Relaxed surfaces of RbIO3 (R3m)

Miller indices refer to the conventional cell with roughly a = 6.3 Å, c = 7.8 Å. A slab's termination, or an adsorbate's site, needn't be the most stable one. Unless it was free, the lattice is the bulk crystal's, which may come from another functional.

A (11-20) slab (5 I, 15 O and 5 Rb atoms), relaxed in r2SCAN+rVV10:
25
Lattice="4.4837 0 0 0.0031 6.342 0 0 0 31.3484" pbc="T T F"
O 0.058 1.608 8.26
I 4.468 3.064 9.309
Rb 2.306 0.093 9.394
O 2.677 3.389 9.37
O 0.213 2.254 10.913
O 0.173 5.322 11.024
I 0.034 0.071 12.474
O 2.71 0.284 12.486
Rb 2.361 3.355 12.531
O 0.187 5.19 13.814
O 0.199 2.043 14.298
Rb 2.329 0.132 15.674
I 0.045 3.218 15.674
O 2.723 3.44 15.674
O 0.199 2.043 17.05
O 0.187 5.19 17.534
Rb 2.361 3.355 18.817
I 0.034 0.071 18.875
O 2.71 0.284 18.863
O 0.173 5.322 20.324
O 0.213 2.254 20.435
Rb 2.306 0.093 21.954
I 4.468 3.064 22.04
O 2.677 3.389 21.978
O 0.058 1.608 23.088

A (11-23) slab (6 I, 18 O and 6 Rb atoms), relaxed in r2SCAN+rVV10 with the first 12 atoms held:
30
Lattice="4.4837 0 0 -0.0015 10.0244 0 0 0 27.6789" pbc="T T F"
O 1.783 0.078 11.707
O 4.308 4.964 11.961
Rb 2.157 7.054 12.586
O 4.308 2.337 12.837
I 4.459 4.021 13.509
O 1.781 4.089 13.713
O 4.306 8.974 13.966
Rb 2.157 1.04 14.592
O 4.306 6.347 14.842
I 4.457 8.031 15.514
O 1.78 8.099 15.718
O 4.306 2.96 15.972
O 0.072 7.077 7.943
Rb 2.313 8.762 8.501
O 0.082 4.31 8.733
I 0.118 5.99 9.386
O 4.43 0.791 9.722
O 1.89 6.128 9.831
Rb 2.316 3.056 10.019
O 4.293 8.309 10.937
I 4.476 0.034 11.36
Rb 2.169 5.023 16.339
O 4.276 0.427 17.141
I 4.473 2.179 17.591
O 1.794 2.188 17.815
O 4.414 4.871 18.238
Rb 2.098 9.167 18.417
O 4.308 7.581 18.848
I 0.074 5.986 19.646
O 1.865 6.044 19.896

A (21-31) slab (6 I, 18 O and 6 Rb atoms), relaxed in r2SCAN+rVV10 with the first 13 atoms held:
30
Lattice="4.4837 0 0 0.0046 10.0272 0 0 0 28.5513" pbc="T T F"
O 0.176 9.382 11.96
O 0.173 2.49 12.582
Rb 2.325 7.126 12.667
I 0.02 0.027 13.643
O 2.698 0.231 13.711
O 0.175 5.371 13.965
O 0.176 8.507 14.587
Rb 2.323 3.116 14.672
I 0.023 6.044 15.648
O 2.701 6.248 15.716
O 0.173 1.361 15.97
O 0.175 4.496 16.591
Rb 2.326 9.132 16.677
O 0.031 7.009 8.047
Rb 2.269 5.186 8.844
I 4.446 7.978 9.561
O 2.655 8.266 9.73
O 0.182 3.37 9.962
O 0.18 6.603 10.724
Rb 2.32 1.137 10.903
I 0.024 4.044 11.648
O 2.695 4.227 11.673
O 2.64 2.255 17.636
I 4.427 1.923 17.684
O 0.224 7.477 17.781
O 0.012 0.34 18.517
Rb 2.266 5.077 18.605
O 2.603 7.932 19.482
I 4.402 7.763 19.559
O 0.066 6.062 20.123

A (01-11) slab (8 I, 24 O and 8 Rb atoms), relaxed in r2SCAN+rVV10 with the first 15 atoms held:
40
Lattice="6.3398 0 0 -3.1699 9.513 0 0 0 28.3201" pbc="T T F"
I 3.17 7.429 12.093
O 1.785 2.954 12.434
O 4.554 2.954 12.434
Rb 0 5.4 12.9
O 3.17 5.798 12.897
I 3.17 3.202 13.587
O -1.384 8.24 13.928
O 1.384 8.24 13.928
Rb 0 1.173 14.394
O 3.17 1.57 14.392
I 0 8.488 15.082
O 1.384 4.013 15.423
O 4.955 4.013 15.423
Rb 3.17 6.458 15.889
O 0 6.856 15.886
O -1.434 5.969 7.999
O 1.434 5.969 7.999
Rb 3.17 8.248 8.381
I 0 6.204 9.063
Rb 3.17 3.989 9.407
O 1.4 1.436 9.461
O 4.94 1.436 9.461
O 0 4.658 10.025
I 0 1.908 10.498
O -1.776 7.225 10.956
O 1.776 7.225 10.956
Rb 3.17 0.113 11.355
O 0 0.472 11.644
I 0 4.202 16.576
Rb 3.17 2.242 17.163
O 0 2.532 17.307
O -1.76 9.326 17.308
O 1.76 9.326 17.308
I 0 0.124 18.399
O 1.78 5.284 18.461
O 4.56 5.284 18.461
Rb 0 7.463 18.726
O 3.17 8.104 19.367
I 3.17 5.075 19.599
O 3.17 3.309 19.878
